Relaxed structures: R-3m Sb2Te2Se(0001) on P2/c InTaO4(010)

5 cells of Sb2Te2Se(0001) on 3 of InTaO4(010), with [10-10] along [10-1]; the film is strained by +2.4% and −4.2% in the plane and +1.4% along its normal. The learned potential PET-MAD placed the film on the substrate, for up to three pairs of terminations. DFT then relaxed up to 6 Å on each side of the interface, with the rest of the substrate held and the rest of the film rigid, and the same atoms of each slab alone.

The interface (24 In, 96 O, 30 Sb, 15 Se, 24 Ta and 30 Te atoms), relaxed in r2SCAN+rVV10:
219
Lattice="4.957 5.1607 0 -9.5549 5.1607 0 0 0 67.2" pbc="T T F"
O -3.533 2.278 7.642
O 1.304 2.278 7.642
O -5.965 5.47 7.642
O -1.128 5.47 7.642
O 3.709 5.47 7.642
O -3.414 7.439 7.642
In -4.75 3.875 8.179
In 0.087 3.875 8.179
In -4.631 9.036 8.179
Ta -2.392 1.293 8.761
Ta -7.11 6.453 8.761
Ta -2.272 6.453 8.761
O -1.297 2.853 9.28
O -8.2 4.894 9.28
O -3.363 4.894 9.28
O 1.474 4.893 9.28
O -6.015 8.014 9.28
O -1.177 8.014 9.28
O -3.411 2.276 10.427
O 1.427 2.276 10.427
O -6.087 5.466 10.428
O -1.25 5.466 10.428
O 3.587 5.466 10.428
O -3.291 7.436 10.427
Ta -7.167 3.87 10.874
Ta -2.329 3.87 10.874
Ta 2.508 3.87 10.874
In 0.03 1.29 11.681
In -4.688 6.451 11.681
In 0.149 6.451 11.681
O -1.094 3.086 12.055
O -8.404 4.654 12.054
O -3.566 4.654 12.054
O 1.271 4.653 12.054
O -5.811 8.247 12.055
O -0.974 8.247 12.055
O -3.626 2.07 13.409
O 1.212 2.07 13.409
O -5.869 5.671 13.409
O -1.032 5.671 13.409
O 3.805 5.671 13.409
O -3.506 7.23 13.409
In -4.747 3.87 13.75
In 0.09 3.87 13.75
In -4.628 9.031 13.75
Ta -2.389 1.29 14.61
Ta -7.106 6.451 14.61
Ta -2.269 6.451 14.61
O -1.312 2.906 15.022
O -8.183 4.835 15.022
O -3.346 4.835 15.022
O 1.491 4.835 15.022
O -6.029 8.067 15.022
O -1.192 8.067 15.022
O -3.406 2.255 16.202
O 1.431 2.255 16.202
O -6.089 5.486 16.202
O -1.252 5.486 16.202
O 3.585 5.486 16.202
O -3.286 7.415 16.202
Ta -7.166 3.87 16.614
Ta -2.329 3.87 16.614
Ta 2.508 3.87 16.614
In 0.03 1.29 17.474
In -4.688 6.451 17.474
In 0.15 6.451 17.474
O -1.092 3.091 17.815
O -8.403 4.65 17.815
O -3.566 4.65 17.815
O 1.272 4.65 17.815
O -5.81 8.252 17.815
O -0.972 8.252 17.815
O -3.626 2.07 19.19
O 1.212 2.07 19.19
O -5.869 5.671 19.19
O -1.032 5.671 19.19
O 3.805 5.671 19.19
O -3.506 7.23 19.19
In -4.747 3.87 19.532
In 0.09 3.87 19.532
In -4.628 9.031 19.532
Ta -2.389 1.29 20.391
Ta -7.106 6.451 20.391
Ta -2.269 6.451 20.391
O -1.312 2.906 20.803
O -8.183 4.835 20.803
O -3.346 4.835 20.803
O 1.491 4.835 20.803
O -6.029 8.067 20.803
O -1.192 8.067 20.803
O -3.406 2.255 21.983
O 1.431 2.255 21.983
O -6.089 5.486 21.983
O -1.252 5.486 21.983
O 3.585 5.486 21.983
O -3.286 7.415 21.983
Ta -7.166 3.87 22.396
Ta -2.329 3.87 22.396
Ta 2.508 3.87 22.396
In 0.03 1.29 23.255
In -4.688 6.451 23.255
In 0.15 6.451 23.255
O -1.092 3.091 23.596
O -8.403 4.65 23.596
O -3.566 4.65 23.596
O 1.272 4.65 23.596
O -5.81 8.252 23.596
O -0.972 8.252 23.596
O -3.627 2.069 24.969
O 1.213 2.072 24.951
O -5.872 5.67 24.95
O -1.034 5.668 24.964
O 3.802 5.674 24.969
O -3.505 7.227 24.966
In -4.752 3.872 25.317
In 0.092 3.869 25.319
In -4.628 9.031 25.314
Ta -7.106 6.452 26.14
Ta -2.392 1.291 26.157
Ta -2.269 6.446 26.153
O -1.317 2.897 26.58
O -8.185 4.847 26.57
O -3.349 4.842 26.581
O 1.501 4.841 26.581
O -6.026 8.055 26.574
O -1.203 8.056 26.576
O 1.407 2.302 27.716
O -6.064 5.439 27.717
O -1.228 5.452 27.745
O -3.435 2.279 27.762
O 3.616 5.457 27.767
O -3.317 7.444 27.761
Ta -2.332 3.867 28.218
Ta 2.516 3.874 28.217
Ta -2.215 9.027 28.211
In 0.051 1.325 28.917
In -4.706 6.419 28.914
In 0.138 6.44 28.95
O -1.182 2.939 29.368
O -8.296 4.845 29.355
O -3.466 4.811 29.375
O 1.361 4.797 29.374
O -5.921 8.051 29.364
O -1.061 8.104 29.367
Te 1.15 2.666 31.848
Te -2.778 1.732 31.894
Te -5.569 4.919 31.883
Te -1.644 5.863 31.853
Te -4.514 8.956 31.95
Sb -1.119 3.5 33.52
Sb -7.84 5.558 33.587
Sb 2.803 4.537 33.688
Sb -3.999 6.611 33.689
Sb -0.056 7.576 33.663
Se -0.599 1.102 35.415
Se 0.484 5.337 35.425
Se -6.185 7.367 35.423
Se -3.376 4.228 35.468
Se -2.31 8.362 35.526
Sb -2.837 1.92 37.258
Sb 1.057 2.952 37.258
Sb -5.668 5.016 37.258
Sb -1.774 6.048 37.258
Sb -4.605 9.145 37.258
Te -1.205 3.666 39.009
Te 2.689 4.698 39.009
Te -7.93 5.73 39.009
Te -4.036 6.762 39.009
Te -0.142 7.795 39.009
Te -0.544 1.153 42.185
Te -3.374 4.25 42.185
Te 0.519 5.282 42.185
Te -6.205 7.346 42.185
Te -2.311 8.378 42.185
Sb -2.805 1.868 43.935
Sb 1.088 2.9 43.935
Sb -5.636 4.965 43.935
Sb -1.742 5.997 43.935
Sb -4.573 9.093 43.935
Se -1.171 3.619 45.734
Se 2.723 4.651 45.734
Se -7.895 5.683 45.734
Se -4.002 6.715 45.734
Se -0.108 7.748 45.734
Sb -0.596 1.232 47.536
Sb -3.426 4.328 47.536
Sb 0.467 5.36 47.536
Sb -6.257 7.424 47.536
Sb -2.363 8.456 47.536
Te -2.858 1.946 49.287
Te 1.036 2.978 49.287
Te -5.688 5.042 49.287
Te -1.794 6.074 49.287
Te -4.625 9.171 49.287
Te -1.133 3.561 52.463
Te 2.761 4.594 52.463
Te -7.857 5.626 52.463
Te -3.963 6.658 52.463
Te -0.07 7.69 52.463
Sb -0.564 1.18 54.213
Sb -3.395 4.277 54.213
Sb 0.499 5.309 54.213
Sb -6.225 7.373 54.213
Sb -2.331 8.405 54.213
Se -2.852 1.952 56.023
Se 1.042 2.984 56.023
Se -5.682 5.049 56.023
Se -1.789 6.081 56.023
Se -4.619 9.177 56.023
Sb -1.237 3.729 57.836
Sb 2.656 4.761 57.836
Sb -7.962 5.793 57.836
Sb -4.068 6.825 57.836
Sb -0.174 7.857 57.836
Te -0.676 1.359 59.575
Te -3.507 4.456 59.575
Te 0.387 5.488 59.575
Te -6.338 7.552 59.575
Te -2.444 8.584 59.575

The strained slab of R-3m Sb2Te2Se(0001) alone (30 Sb, 15 Se and 30 Te atoms), relaxed in r2SCAN+rVV10:
75
Lattice="4.957 5.1607 0 -9.5549 5.1607 0 0 0 40.96" pbc="T T F"
Te -2.752 1.725 6.641
Te 1.142 2.757 6.641
Te -5.583 4.822 6.641
Te -1.689 5.854 6.641
Te -4.519 8.95 6.641
Sb -1.128 3.487 8.378
Sb 2.766 4.52 8.378
Sb -7.852 5.552 8.378
Sb -3.958 6.584 8.378
Sb -0.065 7.616 8.378
Se -0.577 1.136 10.192
Se -3.407 4.232 10.192
Se 0.486 5.264 10.192
Se -6.238 7.328 10.192
Se -2.344 8.361 10.192
Sb -2.872 1.902 12.002
Sb 1.022 2.934 12.002
Sb -5.702 4.999 12.002
Sb -1.808 6.031 12.002
Sb -4.639 9.127 12.002
Te -1.24 3.649 13.753
Te 2.654 4.681 13.753
Te -7.964 5.713 13.753
Te -4.07 6.745 13.753
Te -0.177 7.777 13.753
Te -0.578 1.136 16.929
Te -3.409 4.232 16.929
Te 0.485 5.264 16.929
Te -6.239 7.329 16.929
Te -2.346 8.361 16.929
Sb -2.84 1.851 18.679
Sb 1.054 2.883 18.679
Sb -5.671 4.947 18.679
Sb -1.777 5.98 18.679
Sb -4.607 9.076 18.679
Se -1.206 3.602 20.478
Se 2.688 4.634 20.478
Se -7.93 5.666 20.478
Se -4.036 6.698 20.478
Se -0.142 7.73 20.478
Sb -0.63 1.214 22.28
Sb -3.461 4.311 22.28
Sb 0.433 5.343 22.28
Sb -6.291 7.407 22.28
Sb -2.398 8.439 22.28
Te -2.892 1.929 24.031
Te 1.002 2.961 24.031
Te -5.723 5.025 24.031
Te -1.829 6.057 24.031
Te -4.659 9.154 24.031
Te -1.167 3.544 27.207
Te 2.726 4.576 27.207
Te -7.892 5.609 27.207
Te -3.998 6.641 27.207
Te -0.104 7.673 27.207
Sb -0.599 1.163 28.957
Sb -3.429 4.259 28.957
Sb 0.465 5.292 28.957
Sb -6.26 7.356 28.957
Sb -2.366 8.388 28.957
Se -2.886 1.935 30.767
Se 1.008 2.967 30.767
Se -5.717 5.031 30.767
Se -1.823 6.064 30.767
Se -4.654 9.16 30.767
Sb -1.272 3.712 32.58
Sb 2.622 4.744 32.58
Sb -7.996 5.776 32.58
Sb -4.102 6.808 32.58
Sb -0.209 7.84 32.58
Te -0.711 1.342 34.319
Te -3.541 4.439 34.319
Te 0.352 5.471 34.319
Te -6.372 7.535 34.319
Te -2.478 8.567 34.319
